Relaxed surfaces of NbPt3 (Pmmn)

Miller indices refer to the conventional cell with roughly a = 5.6 Å, b = 4.6 Å, c = 4.9 Å. A slab's termination, or an adsorbate's site, needn't be the most stable one. Unless it was free, the lattice is the bulk crystal's, which may come from another functional.

A (001) slab (6 Nb and 18 Pt atoms), relaxed in r2SCAN:
24
Lattice="4.5898 0 0 0 5.5659 0 0 0 27.8591" pbc="T T F"
Pt 0 1.394 7.503
Pt 0 4.172 7.503
Pt 2.295 0 8.095
Nb 2.295 2.783 8.282
Nb 0 0 9.771
Pt 0 2.783 9.905
Pt 2.295 1.386 10.65
Pt 2.295 4.18 10.65
Pt 0 1.384 12.302
Pt 0 4.181 12.302
Pt 2.295 0 13.148
Nb 2.295 2.783 13.15
Nb 0 0 14.709
Pt 0 2.783 14.712
Pt 2.295 1.398 15.557
Pt 2.295 4.167 15.557
Pt 0 1.397 17.209
Pt 0 4.169 17.209
Pt 2.295 0 17.954
Nb 2.295 2.783 18.088
Nb 0 0 19.577
Pt 0 2.783 19.764
Pt 2.295 1.389 20.356
Pt 2.295 4.177 20.356

A (010) slab (6 Nb and 18 Pt atoms), relaxed in r2SCAN:
24
Lattice="4.8987 0 0 0 5.5659 0 0 0 26.2546" pbc="T T F"
Pt 0.837 1.429 7.41
Pt 3.222 2.783 7.356
Pt 0.837 4.137 7.41
Nb 3.218 0 7.555
Nb 1.666 2.783 9.617
Pt 1.671 0 9.718
Pt 4.066 1.39 9.7
Pt 4.066 4.176 9.7
Nb 3.227 0 11.986
Pt 0.8 1.396 11.972
Pt 3.216 2.783 11.981
Pt 0.8 4.169 11.972
Pt 1.683 0 14.273
Pt 4.099 1.387 14.283
Nb 1.672 2.783 14.269
Pt 4.099 4.179 14.283
Pt 3.228 2.783 16.536
Nb 3.233 0 16.637
Pt 0.833 1.393 16.554
Pt 0.833 4.173 16.554
Nb 1.681 2.783 18.7
Pt 4.062 1.354 18.845
Pt 4.062 4.212 18.845
Pt 1.676 0 18.898

A (201) slab (10 Nb and 30 Pt atoms), relaxed in r2SCAN:
40
Lattice="4.5898 0 0 0 11.268 0 0 0 25.2585" pbc="T T F"
Pt 2.295 1.487 7.539
Pt 2.295 7.185 7.541
Pt 2.295 10.004 7.454
Nb 2.295 4.341 7.622
Pt 0 2.974 8.107
Pt 0 5.743 8.093
Pt 0 8.58 8.069
Nb 0 0.106 8.199
Pt 2.295 2.973 9.847
Nb 2.295 8.625 9.773
Pt 2.295 0.136 9.923
Pt 2.295 5.734 9.859
Nb 0 4.345 10.536
Pt 0 1.538 10.605
Pt 0 7.182 10.598
Pt 0 9.95 10.556
Pt 2.295 4.372 12.249
Pt 2.295 10 12.234
Nb 2.295 1.59 12.276
Pt 2.295 7.231 12.255
Pt 0 0.164 13.024
Pt 0 2.933 13.004
Pt 0 5.792 13.009
Nb 0 8.574 12.982
Pt 2.295 0.214 14.702
Pt 2.295 2.982 14.661
Nb 2.295 5.819 14.723
Pt 2.295 8.626 14.654
Pt 0 10.028 15.335
Pt 0 4.43 15.399
Pt 0 7.191 15.412
Nb 0 1.539 15.486
Nb 2.295 10.058 17.06
Pt 2.295 1.584 17.19
Pt 2.295 4.421 17.165
Pt 2.295 7.19 17.151
Nb 0 5.823 17.636
Pt 0 2.979 17.718
Pt 0 8.677 17.719
Pt 0 0.16 17.805

A (012) slab (10 Nb and 30 Pt atoms), relaxed in r2SCAN:
40
Lattice="5.5659 0 0 0 10.405 0 0 0 23.7697" pbc="T T F"
Pt 0 5.275 7.447
Pt 1.432 0.143 7.477
Pt 4.134 0.143 7.477
Nb 2.783 5.301 7.57
Pt 2.783 2.532 7.719
Pt 1.388 7.673 7.7
Pt 4.178 7.673 7.7
Nb 0 2.45 7.862
Pt 1.399 4.119 9.545
Pt 4.167 4.119 9.545
Pt 0 9.317 9.489
Nb 2.783 9.325 9.538
Nb 0 6.582 9.816
Pt 2.783 6.596 9.853
Pt 1.394 1.385 9.969
Pt 4.171 1.385 9.969
Pt 0 3.019 11.744
Pt 1.382 8.193 11.694
Pt 4.184 8.193 11.694
Nb 2.783 3.005 11.777
Nb 0 0.199 11.993
Pt 2.783 0.185 12.026
Pt 1.401 5.416 12.075
Pt 4.165 5.416 12.075
Pt 1.388 1.82 13.801
Pt 4.177 1.82 13.801
Pt 0 7.014 13.917
Nb 2.783 7.027 13.954
Nb 0 4.284 14.232
Pt 1.384 9.491 14.224
Pt 4.182 9.491 14.224
Pt 2.783 4.293 14.281
Nb 2.783 0.754 15.908
Pt 0 0.673 16.051
Pt 1.395 5.937 16.07
Pt 4.171 5.937 16.07
Nb 0 8.309 16.2
Pt 1.351 3.061 16.293
Pt 4.215 3.061 16.293
Pt 2.783 8.334 16.323
